Relaxed structures from a DFT study of the aqueous equilibrium [Ni(C2H3N3)(H2O)5]²⁺ ⇌ [Ni(C2H2N3)(H2O)5]⁺ + H⁺; ligand, in any protonation state: 1,2,4-triazole

They can include metastable forms and fragments. Learned potentials proposed many of the starting structures.

A dissolved species (2 C, 13 H, 3 N, 1 Ni and 5 O atoms, charge +2, triplet), relaxed in B3LYP-D4 in a continuum of water:
24
pbc="F F F"
Ni -0.216 0.338 0.763
C 0.632 -1.919 -2.542
N 0.945 -0.73 -3.123
C 0.733 0.221 -2.185
N 0.311 -0.365 -1.086
N 0.245 -1.716 -1.305
H 0.7 -2.882 -3.045
H 0.889 1.288 -2.328
O 0.212 2.326 0.251
O -0.818 0.946 2.674
O -2.192 0.677 0.131
O -0.608 -1.661 1.292
O 1.769 0.163 1.437
H 1.273 -0.581 -4.078
H -0.546 2.928 0.338
H 0.922 2.723 0.781
H -0.419 1.781 2.968
H -0.622 0.306 3.379
H -2.841 0.631 0.853
H -2.51 0.049 -0.539
H -0.416 -2.135 0.45
H -1.543 -1.836 1.486
H 1.84 0.017 2.394
H 2.26 -0.57 1.031

A dissolved species (2 C, 13 H, 3 N, 1 Ni and 5 O atoms, charge +2, triplet), relaxed in B3LYP-D4 in a continuum of water:
24
pbc="F F F"
Ni -0.505 -0.723 0.14
C 1.029 2.918 -0.924
N 2.115 2.533 -0.201
C 1.841 1.295 0.27
N 0.643 0.947 -0.148
N 0.126 1.968 -0.902
H 0.942 3.876 -1.434
H 2.506 0.7 0.891
O -1.346 0.012 1.923
O -1.765 -2.397 0.289
O 0.31 -1.64 -1.566
O 0.974 -1.635 1.317
O -2.014 0.271 -0.933
H 2.97 3.068 -0.045
H -2.071 0.638 1.761
H -0.712 0.498 2.477
H -1.289 -3.233 0.42
H -2.384 -2.34 1.036
H 0.611 -1.017 -2.248
H -0.299 -2.243 -2.023
H 0.618 -2.165 2.05
H 1.54 -2.244 0.815
H -2.28 -0.184 -1.748
H -1.56 1.097 -1.219

A dissolved species (2 C, 13 H, 3 N, 1 Ni and 5 O atoms, charge +2, triplet), relaxed in B3LYP-D4 in a continuum of water:
24
pbc="F F F"
Ni 0.431 -0.784 0.029
C -1.058 2.909 -0.926
N -1.636 2.856 0.304
C -1.284 1.666 0.841
N -0.528 1.026 -0.026
N -0.382 1.806 -1.142
H -1.156 3.749 -1.612
H -1.582 1.31 1.824
O 2.127 -0.001 0.994
O -1.222 -1.755 -0.834
O 1.426 -2.628 -0.086
O 1.271 -0.256 -1.823
O -0.344 -1.218 1.931
H 2.316 -2.593 0.302
H 2.738 0.446 0.385
H 0.805 0.586 -2.034
H -1.13 -1.788 1.894
H -1.798 -1.175 -1.359
H 0.279 -1.68 2.516
H 1.914 0.664 1.67
H -2.221 3.571 0.738
H 1.054 -0.87 -2.544
H -0.994 -2.491 -1.425
H 0.975 -3.35 0.382

A dissolved species (2 C, 13 H, 3 N, 1 Ni and 5 O atoms, charge +2, triplet), relaxed in B3LYP-D4 in a continuum of water:
24
pbc="F F F"
Ni -0.199 -0.639 0.135
C -0.285 2.091 -1.301
N 0.359 1.248 -0.44
C 1.433 1.931 -0.047
N 1.418 3.121 -0.652
N 0.337 3.244 -1.453
H -1.212 1.838 -1.808
H 2.204 1.599 0.644
O -1.241 0.128 1.788
O 0.817 -1.49 -1.489
O 1.507 -0.837 1.349
O -1.935 -0.567 -1.045
O -0.731 -2.593 0.709
H 2.099 3.876 -0.563
H -1.698 0.969 1.623
H -1.92 -0.468 2.145
H 1.062 -2.42 -1.351
H 1.645 -1.038 -1.723
H 1.307 -0.772 2.297
H 1.972 -1.683 1.242
H -1.964 -1.25 -1.735
H -2.757 -0.677 -0.539
H -0.548 -2.802 1.64
H -1.669 -2.81 0.577

A dissolved species (2 C, 13 H, 3 N, 1 Ni and 5 O atoms, charge +2, triplet), relaxed in B3LYP-D4 in a continuum of water:
24
pbc="F F F"
Ni 0.617 -0.61 0.036
C -2.768 1.683 -0.111
N -1.907 2.735 -0.153
C -0.661 2.21 -0.114
N -0.763 0.9 -0.052
N -2.091 0.562 -0.049
H -3.852 1.779 -0.127
H 0.262 2.786 -0.132
O 0.667 -0.512 2.136
O 1.934 -2.237 0.083
O 2.235 0.726 0.012
O 0.746 -0.682 -2.061
O -1.006 -1.945 0.099
H 2.794 -2.037 0.487
H 0.989 -1.557 -2.405
H -0.128 -0.118 2.531
H -1.061 -2.525 -0.678
H 2.834 0.605 -0.743
H -1.775 -1.332 0.029
H 2.798 0.674 0.801
H -0.076 -0.445 -2.52
H 0.764 -1.377 2.568
H -2.15 3.725 -0.205
H 1.596 -3.008 0.568

A dissolved species with 12 outer waters (2 C, 37 H, 3 N, 1 Ni and 17 O atoms, charge +2, triplet), relaxed in B3LYP-D4 in a continuum of water:
60
pbc="F F F"
Ni 0.553 0.042 -0.547
C 0.789 3.026 -1.286
N 1.392 1.803 -1.239
C 2.606 2.014 -1.744
N 2.708 3.305 -2.071
N 1.565 3.967 -1.788
H -0.227 3.211 -0.945
H 3.396 1.28 -1.879
O -0.362 1.123 1.012
O 1.482 -1.037 -2.133
O 2.298 -0.303 0.642
O -1.117 0.393 -1.736
O -0.246 -1.779 0.176
H 3.509 3.785 -2.482
H -1.08 1.74 0.736
H -0.789 0.58 1.728
H 1.194 -1.988 -2.11
H 2.463 -1.048 -2.013
H 2.373 0.421 1.307
H 2.176 -1.119 1.186
H -1.041 0.085 -2.664
H -2.029 0.215 -1.408
H 0.288 -2.12 0.931
H -1.185 -1.764 0.496
O -3.131 2.099 3.304
H -2.561 1.294 3.338
H -2.729 2.723 3.927
O -1.578 -0.157 3.041
H -0.799 -0.487 3.539
H -2.001 -0.907 2.57
O 0.925 -0.595 4.128
H 1.181 -0.619 5.062
H 1.324 0.224 3.75
O -2.777 -1.722 1.124
H -3.32 -2.522 1.073
H -3.21 -1.046 0.545
O 1.82 1.547 2.599
H 1.002 1.701 2.072
H 2.174 2.419 2.829
O 4.11 -0.912 -1.351
H 3.668 -0.692 -0.5
H 4.537 -1.77 -1.206
O -2.679 2.546 0.672
H -2.844 3.448 0.359
H -2.902 2.533 1.64
O 0.364 -3.493 -1.928
H -0.306 -3.412 -2.647
H -0.042 -3.064 -1.144
O -0.257 -0.52 -4.185
H 0.571 -0.62 -3.664
H -0.042 0.043 -4.944
O -3.561 0.278 -0.52
H -4.405 0.347 -0.991
H -3.394 1.163 -0.106
O -1.334 -3.062 -4.086
H -2.274 -2.984 -3.864
H -1.027 -2.137 -4.231
O 1.496 -2.39 2.181
H 1.332 -1.88 3.013
H 1.949 -3.209 2.428

A dissolved species with 12 outer waters (2 C, 37 H, 3 N, 1 Ni and 17 O atoms, charge +2, triplet), relaxed in B3LYP-D4 in a continuum of water:
60
pbc="F F F"
Ni -0.03 -0.368 -0.263
C 1.633 2.884 -2.149
N 2.733 2.576 -1.417
C 2.416 1.462 -0.721
N 1.184 1.108 -1.017
N 0.682 2.005 -1.922
H 1.566 3.734 -2.825
H 3.077 0.951 -0.026
O -0.203 0.771 1.502
O -1.371 -1.808 0.46
O 0.253 -1.493 -2.058
O 1.609 -1.418 0.574
O -1.66 0.682 -1.149
H 3.643 3.092 -1.397
H -0.763 0.436 2.243
H -0.504 1.704 1.343
H -0.918 -2.378 1.127
H -2.157 -1.405 0.931
H 0.129 -0.912 -2.853
H -0.443 -2.185 -2.136
H 1.276 -2.179 1.107
H 2.176 -1.798 -0.142
H -2.121 0.174 -1.87
H -1.198 1.416 -1.606
O -2.018 -3.017 -1.887
H -1.936 -2.756 -0.938
H -2.208 -3.967 -1.907
O -1.186 3.27 1.133
H -2.091 2.939 0.935
H -0.876 3.665 0.303
O 5.127 3.974 -1.409
H 5.384 4.318 -0.539
H 5.888 3.447 -1.7
O 2.858 -2.245 -1.695
H 3.021 -3.194 -1.804
H 1.945 -2.094 -2.034
O -1.538 -0.127 3.76
H -0.772 -0.652 4.101
H -1.683 0.582 4.404
O 2.226 0.214 2.764
H 1.418 0.664 2.433
H 2.381 -0.419 2.034
O -2.787 -0.717 -3.152
H -2.673 -1.636 -2.812
H -3.732 -0.607 -3.336
O 0.255 -3.148 2.191
H 0.425 -2.701 3.057
H 0.366 -4.099 2.337
O 0.75 -1.506 4.301
H 1.391 -0.885 3.864
H 1.125 -1.731 5.165
O -0.283 0.205 -4.119
H -0.101 1.001 -3.584
H -1.238 0.029 -3.992
O -3.461 1.775 0.563
H -4.26 2.108 0.127
H -2.9 1.387 -0.153
O -3.409 -0.731 1.817
H -3.554 0.159 1.423
H -2.866 -0.555 2.616

A dissolved species (2 C, 12 H, 3 N, 1 Ni and 5 O atoms, charge +1, triplet), relaxed in B3LYP-D4 in a continuum of water:
23
pbc="F F F"
Ni -0.504 0.551 0.079
C 1.853 -2.715 -0.381
N 2.925 -1.897 -0.276
C 2.353 -0.691 -0.112
N 1.02 -0.762 -0.116
N 0.691 -2.073 -0.291
H 1.918 -3.794 -0.526
H 2.894 0.248 0.012
O 0.699 2.266 0.309
O -2.187 1.805 0.229
O -0.531 0.939 -1.996
O -1.778 -1.13 -0.103
O -0.492 0.355 2.183
H 1.244 2.451 -0.473
H 1.327 2.195 1.046
H -2.959 1.377 0.635
H -2.031 2.605 0.757
H -1.412 1.154 -2.345
H -0.222 0.185 -2.525
H -2.304 -1.125 -0.918
H -1.06 -1.812 -0.243
H -1.379 0.336 2.58
H -0.066 -0.468 2.474

A dissolved species (2 C, 12 H, 3 N, 1 Ni and 5 O atoms, charge +1, triplet), relaxed in B3LYP-D4 in a continuum of water:
23
pbc="F F F"
Ni -0.302 -0.66 0.176
C 1.199 3.078 -0.277
N 2.184 2.539 -1.033
C 1.868 1.231 -1.027
N 0.765 0.983 -0.318
N 0.327 2.179 0.171
H 1.116 4.142 -0.049
H 2.432 0.449 -1.534
O -1.511 -0.499 -1.551
O -1.522 0.65 1.301
O 0.887 -2.037 -0.889
O -1.468 -2.295 0.807
O 0.922 -1.015 1.861
H -1.588 0.413 -1.877
H -2.424 -0.805 -1.429
H -1.062 1.5 1.044
H -2.428 0.722 0.962
H 0.992 -1.808 -1.826
H 1.79 -2.103 -0.54
H -2.372 -2.06 1.072
H -1.57 -2.99 0.136
H 1.32 -0.203 2.214
H 0.444 -1.411 2.608

A dissolved species (2 C, 12 H, 3 N, 1 Ni and 5 O atoms, charge +1, triplet), relaxed in B3LYP-D4 in a continuum of water:
23
pbc="F F F"
Ni -0.391 -0.376 0.516
C 1.265 2.283 -2.06
N 2.049 1.279 -2.515
C 1.65 0.238 -1.763
N 0.685 0.577 -0.905
N 0.432 1.903 -1.094
H 1.299 3.306 -2.437
H 2.052 -0.773 -1.83
O 1.068 0.035 1.99
O -1.9 -0.904 -0.863
O -1.602 -1.248 2
O -1.309 1.5 0.862
O 0.511 -2.262 0.251
H 1.621 0.798 1.756
H 0.691 0.251 2.859
H -1.579 -0.936 -1.779
H -2.298 -1.774 -0.699
H -1.161 -1.956 2.497
H -1.909 -0.618 2.672
H -2.247 1.515 0.615
H -0.829 2.006 0.145
H 0.438 -2.591 -0.66
H 1.464 -2.251 0.44

A dissolved species (2 C, 12 H, 3 N, 1 Ni and 5 O atoms, charge +1, triplet), relaxed in B3LYP-D4 in a continuum of water:
23
pbc="F F F"
Ni 0.649 0.213 0.102
C -2.966 -1.497 -0.565
N -3.39 -0.945 0.595
C -2.297 -0.283 1.016
N -1.271 -0.418 0.172
N -1.701 -1.205 -0.855
H -3.588 -2.12 -1.209
H -2.232 0.299 1.935
O 0.532 1.29 1.912
O 0.109 1.983 -0.919
O 1.318 -1.441 1.233
O 2.674 0.769 -0.073
O 0.795 -0.915 -1.681
H 1.297 1.153 2.494
H 0.477 2.251 1.783
H -0.736 1.899 -1.39
H 0.75 2.267 -1.591
H 0.717 -2.202 1.176
H 2.183 -1.779 0.949
H 2.843 1.718 0.04
H 3.062 0.542 -0.934
H -0.161 -1.211 -1.72
H 0.938 -0.369 -2.471

A dissolved species (2 C, 12 H, 3 N, 1 Ni and 5 O atoms, charge +1, triplet), relaxed in B3LYP-D4 in a continuum of water:
23
pbc="F F F"
Ni 0.338 -0.529 -0.866
C -1.138 0.898 2.711
N -0.424 2.017 2.416
C 0.18 1.78 1.227
N -0.153 0.575 0.82
N -0.985 0.014 1.754
H -1.738 0.775 3.611
H 0.829 2.48 0.707
O 1.482 1.113 -1.632
O -1.411 0.264 -1.83
O 0.806 -1.563 -2.484
O -0.794 -2.107 0.052
O 2.108 -1.203 0.144
H 1.99 0.808 -2.401
H 0.466 -2.465 -2.404
H -1.606 -0.265 -2.621
H -1.564 -2.371 -0.476
H 2.482 -1.963 -0.33
H 1.944 -1.524 1.046
H 0.918 1.825 -1.974
H -2.217 0.218 -1.289
H -1.157 -1.643 0.842
H -0.357 2.867 2.976

A dissolved species (2 C, 12 H, 3 N, 1 Ni and 5 O atoms, charge +1, triplet), relaxed in B3LYP-D4 in a continuum of water:
23
pbc="F F F"
Ni 0.387 -0.642 0.097
C -1.068 3.161 -0.216
N -2.271 2.684 -0.542
C -2.099 1.341 -0.529
N -0.86 0.987 -0.213
N -0.215 2.153 -0.017
H -0.787 4.209 -0.117
H -2.877 0.612 -0.749
O 1.832 0.673 0.587
O -1.196 -2.005 -0.328
O 0.858 -0.713 -1.977
O -0.201 -0.821 2.138
O 1.69 -2.299 0.344
H 2.476 -2.039 0.851
H -1.27 -2.741 0.3
H 0.442 -0.376 2.714
H 1.72 -1.123 -2.157
H 2.581 0.587 -0.019
H 1.301 -3.038 0.841
H 0.796 2.027 0.249
H 0.909 0.168 -2.383
H -1.1 -2.424 -1.199
H -1.048 -0.383 2.324

A dissolved species with 12 outer waters (2 C, 36 H, 3 N, 1 Ni and 17 O atoms, charge +1, triplet), relaxed in B3LYP-D4 in a continuum of water:
59
pbc="F F F"
Ni -0.205 -0.218 0.544
C 2.114 2.099 -1.89
N 2.668 0.941 -2.314
C 2.059 0.02 -1.54
N 1.191 0.572 -0.7
N 1.223 1.921 -0.917
H 2.366 3.081 -2.289
H 2.236 -1.052 -1.597
O 1.073 0.152 2.215
O -1.545 -0.636 -1.038
O -1.743 -0.814 1.858
O -1.017 1.771 0.655
O 0.582 -2.173 0.416
H 1.464 1.061 2.121
H 0.534 0.188 3.039
H -1.199 -0.361 -1.931
H -1.812 -1.584 -1.127
H -1.802 -1.792 1.924
H -1.576 -0.473 2.765
H -1.916 1.773 0.238
H -0.407 2.226 0.029
H 0.667 -2.516 -0.516
H 1.481 -2.205 0.826
O -1.527 -3.532 1.422
H -0.625 -3.224 1.159
H -1.402 -4.3 2
O -2.174 -3.287 -1.238
H -2.109 -3.558 -0.292
H -3.046 -3.573 -1.548
O 2.914 -1.822 1.767
H 3.061 -2.409 2.524
H 2.383 -1.07 2.119
O 1.898 2.723 1.85
H 1.665 2.708 0.898
H 1.091 3.054 2.301
O 3.375 -0.287 -4.639
H 3.25 0.253 -3.803
H 4.203 -0.772 -4.509
O -3.387 1.342 -0.609
H -4.097 1.093 0.002
H -2.915 0.5 -0.817
O 1.088 -1.73 -4.313
H 0.865 -2.169 -5.148
H 1.959 -1.277 -4.47
O -0.646 2.991 3.08
H -1.205 3.781 3.262
H -0.929 2.641 2.203
O 0.534 -3.259 -2.033
H -0.44 -3.349 -2.002
H 0.731 -2.713 -2.827
O -0.861 0.499 4.123
H -0.882 0.391 5.085
H -0.868 1.473 3.939
O -0.725 0.153 -3.471
H -0.062 -0.498 -3.811
H -0.24 0.989 -3.401
O -2.158 5.235 3.69
H -3.113 5.066 3.691
H -2.041 5.953 3.048

A dissolved species (2 C, 13 H, 3 N, 1 Ni and 5 O atoms, charge +2, triplet), relaxed in B3LYP-D4 in a continuum of water:
24
pbc="F F F"
Ni 0.261 -0.733 -0.376
C -0.995 3.003 0.714
N -0.963 2.51 1.982
C -0.556 1.225 1.882
N -0.351 0.951 0.611
N -0.627 2.07 -0.13
H -1.286 4.021 0.462
H -0.424 0.542 2.718
O 2.28 -0.196 -0.142
O 0.058 0.368 -2.157
O -1.718 -1.424 -0.538
O 0.923 -2.382 -1.484
O 0.429 -1.839 1.398
H -1.197 3.01 2.841
H 2.445 0.761 -0.173
H 2.86 -0.578 -0.821
H 0.896 0.502 -2.629
H -0.202 1.256 -1.817
H -2.388 -0.721 -0.494
H -1.899 -1.895 -1.368
H 0.7 -3.242 -1.092
H 0.582 -2.418 -2.393
H -0.152 -2.617 1.439
H 1.324 -2.175 1.567

A dissolved species (2 C, 13 H, 3 N, 1 Ni and 5 O atoms, charge +2, triplet), relaxed in B3LYP-D4 in a continuum of water:
24
pbc="F F F"
Ni 0.256 0.76 -0.317
C 0.462 -2.051 0.966
N -0.384 -3.039 1.335
C -1.638 -2.603 1.034
N -1.572 -1.405 0.506
N -0.247 -1.062 0.465
H 1.544 -2.081 1.071
H -2.544 -3.179 1.214
O 2.308 0.442 -0.019
O 0.643 2.664 -1.099
O 0.476 -0.072 -2.237
O 0.197 1.652 1.585
O -1.8 1.064 -0.646
H -0.13 -3.933 1.756
H 2.741 1.125 0.519
H 2.824 0.394 -0.841
H 1.511 2.752 -1.527
H -0.002 2.957 -1.764
H 0.252 0.544 -2.954
H -0.077 -0.855 -2.393
H -0.47 1.276 2.183
H 0.009 2.604 1.558
H -2.171 1.8 -0.132
H -2.19 0.245 -0.261

A dissolved species (2 C, 13 H, 3 N, 1 Ni and 5 O atoms, charge +2, triplet), relaxed in B3LYP-D4 in a continuum of water:
24
pbc="F F F"
Ni -0.827 0.34 -0.1
C 2.654 -1.556 0.92
N 3.244 -0.656 0.088
C 2.249 0.115 -0.407
N 1.109 -0.3 0.101
N 1.358 -1.354 0.939
H 3.194 -2.32 1.477
H 2.384 0.936 -1.107
O -0.271 1.847 -1.451
O -2.831 0.934 -0.285
O -1.139 -0.995 -1.694
O -0.653 1.774 1.427
O -1.323 -1.094 1.356
H 4.239 -0.577 -0.124
H -0.047 1.502 -2.331
H -0.983 2.49 -1.606
H -3.456 0.21 -0.457
H -3.165 1.375 0.512
H -0.776 -1.883 -1.539
H -2.07 -1.14 -1.929
H 0.157 2.305 1.36
H -0.626 1.378 2.313
H -0.467 -1.564 1.487
H -1.954 -1.766 1.051

A dissolved species (2 C, 13 H, 3 N, 1 Ni and 5 O atoms, charge +2, triplet), relaxed in B3LYP-D4 in a continuum of water:
24
pbc="F F F"
Ni 0.755 0.38 0.132
C -2.288 -0.15 -0.109
N -3.093 -1.193 -0.413
C -2.273 -2.249 -0.668
N -1.023 -1.879 -0.528
N -1.038 -0.555 -0.176
H -2.628 0.851 0.147
H -2.624 -3.241 -0.944
O 2.648 1.211 0.467
O -0.153 2.215 0.586
O 0.837 0.993 -1.88
O 1.671 -1.451 -0.356
O 0.723 -0.136 2.169
H -4.113 -1.187 -0.444
H 2.719 2.157 0.257
H 3.364 0.783 -0.031
H -0.024 2.891 -0.099
H 0.162 2.62 1.411
H 0.394 0.388 -2.497
H 1.742 1.086 -2.22
H 2.166 -1.841 0.382
H 0.889 -2.037 -0.492
H 1.332 0.39 2.713
H -0.145 -0.046 2.594

A dissolved species with 12 outer waters (2 C, 37 H, 3 N, 1 Ni and 17 O atoms, charge +2, triplet), relaxed in B3LYP-D4 in a continuum of water:
60
pbc="F F F"
Ni 0.551 0.233 0.122
C 0.717 -2.177 2.045
N -0.075 -3.167 2.514
C -1.24 -3.066 1.828
N -1.177 -2.066 0.976
N 0.067 -1.507 1.117
H 1.728 -1.972 2.388
H -2.092 -3.728 1.969
O 2.589 0.031 0.622
O 1.048 2.048 -0.837
O 0.753 -0.822 -1.694
O 0.355 1.312 1.942
O -1.529 0.468 -0.244
H 0.16 -3.871 3.262
H 2.932 0.912 0.877
H 3.113 -0.256 -0.162
H 1.694 1.943 -1.578
H 0.318 2.612 -1.193
H 0.632 -0.265 -2.501
H 0.068 -1.541 -1.786
H -0.5 1.802 1.953
H 1.064 1.984 1.991
H -1.9 1.137 0.392
H -1.904 -0.394 0.028
O -2.994 -1.29 -3.502
H -3.93 -1.35 -3.26
H -2.742 -0.353 -3.329
O 2.841 1.642 -2.864
H 3.287 0.807 -2.589
H 3.54 2.275 -3.088
O -1.954 1.218 -2.852
H -1.818 0.906 -1.926
H -1.093 1.05 -3.297
O 0.556 -4.975 4.471
H 0.261 -5.877 4.273
H 0.115 -4.739 5.324
O 3.477 -0.809 -1.818
H 4.034 -1.555 -2.084
H 2.54 -1.104 -1.9
O -2.254 4.679 0.269
H -1.842 4.355 -0.57
H -3.144 4.972 0.022
O -0.681 -4.278 6.827
H -1.075 -3.392 6.788
H -0.066 -4.238 7.577
O 0.532 0.721 -3.975
H 1.393 1.162 -3.787
H 0.659 0.211 -4.788
O -0.963 3.595 -1.881
H -0.656 4.194 -2.579
H -1.448 2.868 -2.343
O 2.652 2.767 1.287
H 3.155 3.586 1.406
H 2.16 2.854 0.441
O -2.154 2.335 1.58
H -2.264 3.231 1.161
H -2.879 2.232 2.214
O -1.216 -2.639 -1.875
H -1.494 -2.519 -0.945
H -1.908 -2.192 -2.42

A dissolved species (2 C, 12 H, 3 N, 1 Ni and 5 O atoms, charge +1, triplet), relaxed in B3LYP-D4 in a continuum of water:
23
pbc="F F F"
Ni 0.701 0.225 0.129
C -2.877 -1.462 -0.761
N -3.395 -0.808 0.304
C -2.329 -0.137 0.777
N -1.231 -0.363 0.052
N -1.581 -1.222 -0.947
H -3.451 -2.123 -1.412
H -2.337 0.518 1.648
O 1.195 -1.366 1.431
O 0.317 1.933 -1.053
O 0.995 -1.027 -1.55
O 2.747 0.719 0.132
O 0.495 1.452 1.83
H 0.603 -2.13 1.331
H 0.272 0.945 2.628
H -0.431 1.812 -1.662
H 1.222 -0.541 -2.358
H 2.93 1.614 0.462
H 3.172 0.675 -0.74
H 1.062 2.206 -1.613
H -0.213 2.111 1.743
H 0.044 -1.315 -1.66
H 2.089 -1.715 1.287

A dissolved species (2 C, 12 H, 3 N, 1 Ni and 5 O atoms, charge +1, triplet), relaxed in B3LYP-D4 in a continuum of water:
23
pbc="F F F"
Ni 0.658 0.154 0.115
C -3.233 -0.501 -0.817
N -3.288 -1.364 0.223
C -2.038 -1.303 0.716
N -1.266 -0.459 0.027
N -2.038 0.064 -0.969
H -4.075 -0.278 -1.474
H -1.675 -1.867 1.575
O 1.13 -1.011 1.808
O 0.21 1.311 -1.6
O 1.29 -1.461 -1.092
O 2.627 0.902 0.1
O 0.184 1.732 1.434
H 1.753 -1.732 1.623
H -0.729 2.048 1.335
H 0.24 2.266 -1.434
H 1.965 -1.22 -1.747
H 2.913 1.219 -0.773
H 3.299 0.254 0.368
H -0.76 1.072 -1.658
H 0.742 2.518 1.318
H 0.56 -1.843 -1.608
H 1.535 -0.501 2.529

A dissolved species (2 C, 12 H, 3 N, 1 Ni and 5 O atoms, charge +1, triplet), relaxed in B3LYP-D4 in a continuum of water:
23
pbc="F F F"
Ni -0.245 0.39 -0.52
C 0.716 -1.893 2.69
N 1.283 -2.774 1.834
C 1.08 -2.189 0.64
N 0.434 -1.026 0.753
N 0.195 -0.83 2.082
H 0.682 -2.025 3.772
H 1.397 -2.597 -0.319
O 0.467 -0.592 -2.246
O 1.581 1.446 -0.433
O -2.073 -0.635 -0.799
O -1.039 1.913 -1.74
O -1.016 1.352 1.201
H -0.157 -0.569 -2.99
H 1.29 -0.21 -2.591
H 2.082 1.248 0.375
H 1.483 2.413 -0.442
H -2.844 -0.048 -0.863
H -2.273 -1.24 -0.067
H -1.393 2.664 -1.236
H -0.407 2.302 -2.367
H -0.582 2.198 1.392
H -0.66 0.702 1.873

A dissolved species with 12 outer waters (2 C, 36 H, 3 N, 1 Ni and 17 O atoms, charge +1, triplet), relaxed in B3LYP-D4 in a continuum of water:
59
pbc="F F F"
Ni 0.249 -0.664 0.272
C -2.902 -2.586 -1.512
N -3.691 -1.723 -0.836
C -2.807 -1.036 -0.086
N -1.559 -1.445 -0.286
N -1.613 -2.452 -1.208
H -3.268 -3.321 -2.229
H -3.07 -0.231 0.597
O 0.631 -2.274 1.577
O -0.035 1.09 -0.883
O 1.011 -1.705 -1.455
O 2.23 0.027 0.638
O -0.685 0.37 1.837
H 0.366 -3.119 1.133
H -0.177 0.759 2.593
H -0.926 1.477 -0.684
H 1.203 -1.043 -2.169
H 2.63 0.446 -0.163
H 2.808 -0.741 0.867
H 0.066 0.963 -1.845
H -1.248 1.091 1.47
H 0.183 -2.166 -1.73
H 1.596 -2.373 1.728
O -0.88 4.685 0.427
H -0.825 5.07 1.315
H 0.014 4.301 0.258
O -2.111 2.208 0.331
H -1.827 3.15 0.397
H -3.08 2.192 0.144
O 1.479 3.309 -0.159
H 0.939 2.515 -0.385
H 1.875 3.086 0.713
O 0.006 -4.482 0.064
H 0.891 -4.482 -0.351
H -0.549 -3.928 -0.53
O -4.81 2.133 -0.215
H -5.339 2.45 0.534
H -5.238 1.281 -0.487
O 3.211 1.51 -1.483
H 2.812 2.339 -1.138
H 4.156 1.689 -1.597
O 2.567 2.249 2.205
H 2.558 1.386 1.722
H 3.493 2.413 2.441
O -5.981 -0.244 -0.98
H -6.295 -0.199 -1.896
H -5.213 -0.888 -0.996
O 2.661 -3.78 -0.847
H 2.165 -3.003 -1.206
H 3.218 -4.101 -1.573
O 1.406 0.341 -3.158
H 1.605 0.279 -4.104
H 2.166 0.809 -2.737
O 3.402 -2.314 1.323
H 3.352 -2.935 0.555
H 4.2 -2.538 1.824
O 0.617 1.498 3.942
H 1.414 1.822 3.455
H 0.951 0.837 4.566
